Relaxed surfaces of FeMnP2 (Pmn21)

Miller indices refer to the conventional cell with roughly a = 3.2 Å, b = 5.2 Å, c = 5.8 Å. A slab's termination, or an adsorbate's site, needn't be the most stable one. Unless it was free, the lattice is the bulk crystal's, which may come from another functional.

A (011) slab (4 Fe, 4 Mn and 8 P atoms, net moment 12.5 μB), relaxed in RPBE with the first 8 atoms held:
16
Lattice="3.1316 0 0 0 7.7998 0 0 0 21.1065" pbc="T T F"
P 0 5.282 5.838
P 0 0.834 6.377
Mn 0 3.087 6.64
Mn 1.566 6.856 6.562
Fe 1.566 1.307 8.125
Fe 0 5.224 8.144
P 1.566 3.555 8.306
P 1.566 6.846 8.84
P 0 0.961 9.77
P 0 4.289 10.347
Mn 1.566 2.568 10.461
Mn 0 6.541 10.565
Fe 1.566 4.791 11.892
Fe 0 1.013 12.03
P 1.566 7.015 12.293
P 1.566 2.602 12.743

A (011) slab (4 Fe, 4 Mn and 8 P atoms, net moment 12.5 μB), relaxed in RPBE with the first 8 atoms held:
16
Lattice="3.1316 0 0 0 7.7998 0 0 0 21.1065" pbc="T T F"
P 1.566 2.579 5.868
P 1.566 7.005 6.37
Fe 0 0.993 6.599
Fe 1.566 4.775 6.734
Mn 1.566 2.584 8.144
Mn 0 6.513 8.112
P 0 4.265 8.294
P 0 0.963 8.84
P 1.566 6.832 9.789
P 1.566 3.559 10.31
Fe 1.566 1.285 10.545
Fe 0 5.237 10.488
Mn 0 3.078 11.973
Mn 1.566 6.839 12.078
P 0 0.832 12.27
P 0 5.264 12.795

A (011) slab with H added as an adsorbate (8 Fe, 1 H, 8 Mn and 16 P atoms, net moment 23.9 μB), relaxed in RPBE with the first 16 atoms held:
33
Lattice="6.2631 0 0 0 7.7998 0 0 0 21.1065" pbc="T T F"
P 0 5.282 5.838
P 3.132 5.282 5.838
P 0 0.834 6.377
P 3.132 0.834 6.377
Mn 0 3.087 6.64
Mn 3.132 3.087 6.64
Mn 1.566 6.856 6.562
Mn 4.697 6.856 6.562
Fe 1.566 1.307 8.125
Fe 4.697 1.307 8.125
Fe 0 5.224 8.144
Fe 3.132 5.224 8.144
P 1.566 3.555 8.306
P 4.697 3.555 8.306
P 1.566 6.846 8.84
P 4.697 6.846 8.84
P 3.132 0.943 9.763
P 0 0.99 9.786
P 0 4.27 10.281
P 3.132 4.304 10.427
Mn 1.599 2.57 10.459
Mn 4.664 2.57 10.459
Mn 0 6.554 10.523
Mn 3.132 6.526 10.605
Fe 1.417 4.802 11.922
Fe 4.846 4.802 11.922
Fe 0 1.003 12.025
Fe 3.132 1.028 12.031
P 1.543 7.025 12.28
P 4.72 7.025 12.28
P 1.554 2.593 12.73
P 4.709 2.593 12.73
H 0 4.721 12.871

A (011) slab (8 Fe, 8 Mn and 16 P atoms, net moment 24.7 μB), relaxed in RPBE with the first 16 atoms held:
32
Lattice="6.2631 0 0 0 7.7998 0 0 0 21.1065" pbc="T T F"
P 0 5.282 5.838
P 3.132 5.282 5.838
P 0 0.834 6.377
P 3.132 0.834 6.377
Mn 0 3.087 6.64
Mn 3.132 3.087 6.64
Mn 1.566 6.856 6.562
Mn 4.697 6.856 6.562
Fe 1.566 1.307 8.125
Fe 4.697 1.307 8.125
Fe 0 5.224 8.144
Fe 3.132 5.224 8.144
P 1.566 3.555 8.306
P 4.697 3.555 8.306
P 1.566 6.846 8.84
P 4.697 6.846 8.84
P 0 0.962 9.77
P 3.132 0.958 9.768
P 0 4.285 10.344
P 3.132 4.289 10.35
Mn 1.57 2.567 10.46
Mn 4.693 2.567 10.46
Mn 0 6.538 10.561
Mn 3.132 6.54 10.565
Fe 1.56 4.789 11.889
Fe 4.703 4.789 11.889
Fe 0 1.007 12.024
Fe 3.132 1.012 12.028
P 1.563 7.012 12.288
P 4.7 7.012 12.288
P 1.56 2.601 12.741
P 4.704 2.601 12.741
